Relaxed structures: Pm-3m SrTl(100) on Fm-3m TaN(100)

5 cells of SrTl(100) on 8 of TaN(100), with [02-1] along [001]; the film is strained by −2.7% and −2.7% in the plane and +2.8% along its normal. The learned potential PET-MAD placed the film on the substrate, for up to three pairs of terminations. DFT then relaxed up to 6 Å on each side of the interface, with the rest of the substrate held and the rest of the film rigid, and the same atoms of each slab alone.

The interface (48 N, 15 Sr, 48 Ta and 15 Tl atoms), relaxed in r2SCAN+rVV10:
126
Lattice="6.2063 6.2063 0 -6.2063 6.2063 0 0 0 38.4" pbc="T T F"
N -0.277 3.003 7.068
N 2.826 3.003 7.068
N -3.381 6.106 7.068
N -0.277 6.106 7.068
N 2.826 6.106 7.068
N 5.929 6.106 7.068
N -0.277 9.209 7.068
N 2.826 9.209 7.068
Ta 1.272 1.448 7.429
Ta -1.831 4.551 7.429
Ta 1.272 4.551 7.429
Ta 4.376 4.551 7.429
Ta -1.831 7.654 7.429
Ta 1.272 7.654 7.429
Ta 4.376 7.654 7.429
Ta 1.272 10.757 7.429
Ta -0.238 3.025 9.354
Ta 2.865 3.025 9.354
Ta -3.341 6.128 9.354
Ta -0.238 6.128 9.354
Ta 2.865 6.128 9.354
Ta 5.969 6.128 9.354
Ta -0.238 9.231 9.354
Ta 2.865 9.231 9.354
N 1.314 1.476 9.605
N -1.789 4.58 9.605
N 1.314 4.58 9.605
N 4.418 4.579 9.605
N -1.789 7.683 9.605
N 1.314 7.683 9.605
N 4.418 7.683 9.605
N 1.314 10.786 9.605
N -0.301 3.011 11.609
N 2.802 3.011 11.609
N -3.404 6.114 11.609
N -0.301 6.114 11.609
N 2.802 6.114 11.609
N 5.905 6.114 11.609
N -0.301 9.217 11.609
N 2.802 9.217 11.609
Ta 1.259 1.462 11.82
Ta -1.844 4.565 11.82
Ta 1.259 4.565 11.82
Ta 4.362 4.565 11.82
Ta -1.844 7.668 11.82
Ta 1.259 7.668 11.82
Ta 4.362 7.668 11.82
Ta 1.259 10.771 11.82
Ta -0.025 3.093 13.79
Ta 0.007 6.109 13.81
Ta -3.181 6.239 13.818
Ta 3.05 6.241 13.804
Ta -3.123 9.184 13.817
Ta 3.056 9.195 13.808
Ta 0 9.291 13.781
Ta 0.004 12.349 13.792
N -1.671 4.624 13.944
N 1.593 4.587 13.996
N 4.565 4.62 13.95
N -1.521 7.68 14.005
N 1.459 1.523 14.114
N 1.466 7.709 14.132
N 4.659 7.709 14.067
N 1.551 10.812 14.071
N -0.057 2.987 16.04
N -0.05 9.218 16.041
N 2.921 3.098 16.067
Ta -1.58 4.524 16.113
N -3.157 6.128 16.114
N 3.021 6.116 16.104
N -0.161 6.206 16.064
N 6.065 6.158 16.075
N 2.979 9.282 16.075
Ta -1.618 10.708 16.114
Ta 1.324 4.605 16.157
Ta -1.671 7.814 16.178
Ta 1.454 1.475 16.341
Ta 4.551 7.768 16.263
Ta 1.389 10.793 16.278
Ta 1.452 7.685 16.361
N -1.639 4.593 18.141
N 4.548 4.592 18.141
Ta -0.098 2.921 18.276
Ta 2.937 2.959 18.267
N 1.404 4.578 18.313
Ta -3.275 6.229 18.304
Ta -0.001 6.251 18.291
Ta 2.922 6.25 18.327
Ta 2.97 9.136 18.338
Ta 0.032 9.232 18.309
Ta 0.037 12.365 18.298
N -1.628 7.754 18.361
N 4.58 7.566 18.467
N 1.592 10.796 18.495
N 1.448 1.5 18.734
N 1.44 7.72 18.851
Tl -1.404 6.007 20.928
Tl -1.987 2.933 21.049
Tl 2.801 4.852 20.981
Tl -0.297 10.52 20.97
Tl 1.041 1.53 21.255
Sr 1.339 7.708 21.609
Sr -3.754 5.115 23.024
Sr -2.34 8.759 23.031
Sr 0.177 4.074 23.198
Sr 4.888 6.47 23.203
Tl 0.136 9.927 25.019
Tl -2.597 2.684 25.073
Tl -1.058 6.489 25.09
Tl 1.345 1.436 25.155
Tl 2.525 5.262 25.165
Sr 0.07 3.926 27.172
Sr -3.654 5.167 27.172
Sr 5.035 6.409 27.172
Sr 1.311 7.65 27.172
Sr -2.412 8.891 27.172
Tl 1.313 1.446 29.347
Tl -2.411 2.688 29.347
Tl 2.554 5.17 29.347
Tl -1.17 6.412 29.347
Tl 0.072 10.135 29.347
Sr 0.071 3.923 31.263
Sr -3.653 5.165 31.263
Sr 5.036 6.406 31.263
Sr 1.312 7.647 31.263
Sr -2.412 8.889 31.263

The strained slab of Pm-3m SrTl(100) alone (15 Sr and 15 Tl atoms), relaxed in r2SCAN+rVV10:
30
Lattice="6.2063 6.2063 0 -6.2063 6.2063 0 0 0 24" pbc="T T F"
Tl -2.809 3.138 6.801
Tl 2.692 4.868 6.775
Tl -1.548 6.316 6.934
Tl -4.697 7.625 6.944
Tl 0.07 10.317 6.922
Sr -0.008 3.943 8.893
Sr 4.916 6.511 8.941
Sr 1.213 7.633 8.886
Sr -2.451 8.921 9.177
Sr -3.769 5.222 9.301
Tl -2.481 2.67 11.036
Tl 2.429 5.242 11.014
Tl -1.139 6.412 11.048
Tl 1.127 1.55 11.053
Tl -0.034 10.154 11.07
Sr -0.02 3.964 13.17
Sr -3.744 5.206 13.17
Sr 4.945 6.447 13.17
Sr 1.221 7.688 13.17
Sr -2.503 8.929 13.17
Tl 1.223 1.485 15.346
Tl -2.501 2.726 15.346
Tl 2.464 5.209 15.346
Tl -1.26 6.45 15.346
Tl -0.019 10.174 15.346
Sr -0.02 3.962 17.262
Sr -3.744 5.203 17.262
Sr 4.945 6.444 17.262
Sr 1.222 7.686 17.262
Sr -2.502 8.927 17.262

The interface (48 N, 15 Sr, 48 Ta and 15 Tl atoms), relaxed in r2SCAN+rVV10:
126
Lattice="6.2063 6.2063 0 -6.2063 6.2063 0 0 0 38.4" pbc="T T F"
N -0.277 3.003 6.961
N 2.826 3.003 6.961
N -3.381 6.106 6.961
N -0.277 6.106 6.961
N 2.826 6.106 6.961
N 5.929 6.106 6.961
N -0.277 9.209 6.961
N 2.826 9.209 6.961
Ta 1.272 1.448 7.323
Ta -1.831 4.551 7.323
Ta 1.272 4.551 7.323
Ta 4.376 4.551 7.323
Ta -1.831 7.654 7.323
Ta 1.272 7.654 7.323
Ta 4.376 7.654 7.323
Ta 1.272 10.757 7.323
Ta -0.238 3.025 9.248
Ta 2.865 3.025 9.248
Ta -3.341 6.128 9.248
Ta -0.238 6.128 9.248
Ta 2.865 6.128 9.248
Ta 5.969 6.128 9.248
Ta -0.238 9.231 9.248
Ta 2.865 9.231 9.248
N 1.314 1.476 9.499
N -1.789 4.58 9.499
N 1.314 4.58 9.499
N 4.418 4.579 9.499
N -1.789 7.683 9.499
N 1.314 7.683 9.499
N 4.418 7.683 9.499
N 1.314 10.786 9.499
N -0.301 3.011 11.503
N 2.802 3.011 11.503
N -3.404 6.114 11.503
N -0.301 6.114 11.503
N 2.802 6.114 11.503
N 5.905 6.114 11.503
N -0.301 9.217 11.503
N 2.802 9.217 11.503
Ta 1.259 1.462 11.714
Ta -1.844 4.565 11.714
Ta 1.259 4.565 11.714
Ta 4.362 4.565 11.714
Ta -1.844 7.668 11.714
Ta 1.259 7.668 11.714
Ta 4.362 7.668 11.714
Ta 1.259 10.771 11.714
Ta -0.021 3.005 13.679
Ta 3.095 3.094 13.674
Ta -3.117 6.127 13.674
Ta 3.093 6.113 13.676
Ta -0.025 6.197 13.678
Ta -0.016 9.224 13.675
Ta 3.095 9.31 13.672
Ta -0.009 12.394 13.677
N 1.488 4.597 13.938
N 1.564 7.709 13.942
N -1.55 4.608 13.985
N -4.65 7.705 13.971
N -1.61 7.713 13.971
N 4.6 7.701 13.961
N -1.54 10.808 13.984
N 1.501 10.812 13.962
N 3.037 6.079 15.92
N -0.07 6.211 15.925
N -0.095 2.982 15.963
N 3.034 3.09 15.96
N -3.201 6.118 16.012
N 6.178 6.185 16.01
N -0.066 9.208 15.953
N 3.07 9.313 15.955
Ta 1.446 4.567 16.137
Ta 1.527 7.728 16.123
Ta -1.584 4.611 16.185
Ta -4.681 7.718 16.193
Ta -1.684 7.692 16.191
Ta 4.544 7.684 16.171
Ta -1.561 10.814 16.19
Ta 1.443 10.788 16.192
Ta 0.021 6.079 18.026
Ta 3.031 6.238 18.021
Ta 0.023 3.164 18.108
Ta -0.124 9.243 18.089
Ta 2.996 9.173 18.092
Ta -3.044 9.271 18.111
Ta -3.037 6.076 18.18
Ta 6.032 6.202 18.181
N -4.669 7.703 18.408
N 1.463 10.81 18.431
N 1.595 4.626 18.485
N -1.543 7.64 18.53
N 1.439 7.692 18.464
N 4.584 7.775 18.532
N -1.568 4.543 18.56
N 4.56 4.656 18.57
Sr -1.655 3.007 21.032
Sr 3.326 5.192 21.018
Sr -0.624 7.051 21.023
Sr -4.394 7.899 21.027
Sr 1.028 10.557 21.031
Tl 2.092 7.843 22.919
Tl 0.7 4.417 22.954
Tl -2.811 5.544 23.012
Tl 5.605 6.653 22.989
Tl -1.686 9.26 23.128
Sr -1.7 3.011 25.032
Sr -4.235 7.997 24.993
Sr 0.839 10.461 25.012
Sr 3.238 5.488 25.095
Sr -0.442 6.776 25.088
Tl -0.461 0.541 27.072
Tl 0.781 4.265 27.072
Tl -2.943 5.506 27.072
Tl 2.022 7.989 27.072
Tl -1.702 9.23 27.072
Sr -1.7 3.023 29.075
Sr 3.265 5.506 29.075
Sr -0.459 6.747 29.075
Sr -4.183 7.988 29.075
Sr 0.782 10.471 29.075
Tl -0.453 0.538 31.122
Tl 0.788 4.262 31.122
Tl -2.935 5.503 31.122
Tl 2.03 7.985 31.122
Tl -1.694 9.227 31.122

The strained slab of Pm-3m SrTl(100) alone (15 Sr and 15 Tl atoms), relaxed in r2SCAN+rVV10:
30
Lattice="6.2063 6.2063 0 -6.2063 6.2063 0 0 0 24" pbc="T T F"
Sr -1.794 3.06 6.932
Sr 3.177 5.542 6.934
Sr -0.547 6.779 6.93
Sr -4.274 8.023 6.92
Sr 0.689 10.505 6.933
Tl -0.545 0.58 8.813
Tl 0.693 4.296 8.811
Tl -3.034 5.546 8.812
Tl 1.932 8.024 8.816
Tl -1.795 9.26 8.812
Sr -1.794 3.058 10.966
Sr 3.173 5.539 10.965
Sr -0.551 6.779 10.966
Sr -4.275 8.022 10.967
Sr 0.688 10.505 10.966
Tl -0.553 0.575 13.103
Tl 0.688 4.298 13.103
Tl -3.035 5.54 13.103
Tl 1.93 8.022 13.103
Tl -1.794 9.264 13.103
Sr -1.792 3.057 15.107
Sr 3.173 5.539 15.107
Sr -0.551 6.781 15.107
Sr -4.275 8.022 15.107
Sr 0.69 10.504 15.107
Tl -0.545 0.571 17.154
Tl 0.696 4.295 17.154
Tl -3.028 5.536 17.154
Tl 1.937 8.019 17.154
Tl -1.787 9.26 17.154
